Relaxed crystal structures

SrCa2SbBO3 (P63/mmc), relaxed in r2SCAN:
{"group": "P6_3/mmc", "cell": {"a": 5.216, "c": 13.106}, "sites": [["Sr", "2b", 0, 0, 0.25], ["Ca", "4f", "1/3", "2/3", 0.6151], ["B", "2c", "1/3", "2/3", 0.25], ["Sb", "2a", 0, 0, 0], ["O", "6h", 0.4864, 0.9728, 0.25]]}

Cu2B3N3I2 (P321), relaxed in r2SCAN:
{"group": "P321", "cell": {"a": 4.309, "c": 11.169}, "sites": [["B", "3f", 0.3333, 0, 0.5], ["N", "3f", 0.6667, 0, 0.5], ["Cu", "2d", "1/3", "2/3", 0.9326], ["I", "2d", "1/3", "2/3", 0.1644]]}

Sr2CaSbBO3 (P63/mmc), relaxed in r2SCAN:
{"group": "P6_3/mmc", "cell": {"a": 5.274, "c": 13.406}, "sites": [["Ca", "2b", 0, 0, 0.25], ["Sr", "4f", "1/3", "2/3", 0.6101], ["B", "2c", "1/3", "2/3", 0.25], ["Sb", "2a", 0, 0, 0], ["O", "6h", 0.4842, 0.9684, 0.25]]}

Sr2CaSbBO3 (P63/m), relaxed in r2SCAN:
{"group": "P6_3/m", "cell": {"a": 5.279, "c": 13.432}, "sites": [["Sr", "4f", "1/3", "2/3", 0.6105], ["Ca", "2a", 0, 0, 0.25], ["Sb", "2b", 0, 0, 0], ["B", "2c", "1/3", "2/3", 0.25], ["O", "6h", 0.0349, 0.4764, 0.25]]}

Ca9Sb2(BO3)3As (P63/mcm), relaxed in r2SCAN:
{"group": "P6_3/mcm", "cell": {"a": 8.852, "c": 12.581}, "sites": [["Ca", "2a", 0, 0, 0.25], ["Ca", "4c", "1/3", "2/3", 0.25], ["Ca", "12k", 0.6722, 0, 0.111], ["As", "2b", 0, 0, 0], ["Sb", "4d", "1/3", "2/3", 0], ["B", "6g", 0.3343, 0, 0.25], ["O", "6g", 0.4891, 0, 0.25], ["O", "12j", 0.3328, 0.1544, 0.25]]}

Ca6Sb(BO3)2As (P-3m1), relaxed in r2SCAN:
{"group": "P-3m1", "cell": {"a": 5.103, "c": 12.446}, "sites": [["As", "1a", 0, 0, 0], ["Sb", "1b", 0, 0, 0.5], ["Ca", "2c", 0, 0, 0.2409], ["Ca", "2d", "1/3", "2/3", 0.8967], ["Ca", "2d", "1/3", "2/3", 0.6162], ["B", "2d", "1/3", "2/3", 0.243], ["O", "6i", 0.4885, 0.977, 0.2426]]}

Ca12Sb3(BO3)4As (P63/mmc), relaxed in r2SCAN:
{"group": "P6_3/mmc", "cell": {"a": 10.233, "c": 12.633}, "sites": [["As", "2a", 0, 0, 0], ["Sb", "6g", 0.5, 0, 0], ["Ca", "2b", 0, 0, 0.25], ["Ca", "6h", 0.5018, 0.0036, 0.25], ["Ca", "12k", 0.164, 0.328, 0.6111], ["Ca", "4f", "1/3", "2/3", 0.113], ["B", "6h", 0.1665, 0.333, 0.25], ["B", "2d", "2/3", "1/3", 0.25], ["O", "6h", 0.2438, 0.4876, 0.25], ["O", "6h", 0.7443, 0.4886, 0.25], ["O", "12j", 0.2432, 0.9884, 0.25]]}

Ca9Sb2(BO3)3As (P63/mmc), relaxed in r2SCAN:
{"group": "P6_3/mmc", "cell": {"a": 5.113, "c": 37.672}, "sites": [["As", "2a", 0, 0, 0], ["Sb", "4e", 0, 0, 0.165], ["Ca", "2b", 0, 0, 0.25], ["Ca", "4e", 0, 0, 0.0795], ["Ca", "4f", "1/3", "2/3", 0.0342], ["Ca", "4f", "1/3", "2/3", 0.1267], ["Ca", "4f", "1/3", "2/3", 0.7035], ["B", "2c", "1/3", "2/3", 0.25], ["B", "4f", "1/3", "2/3", 0.5802], ["O", "6h", 0.4883, 0.9766, 0.25], ["O", "12k", 0.4883, 0.9766, 0.5801]]}
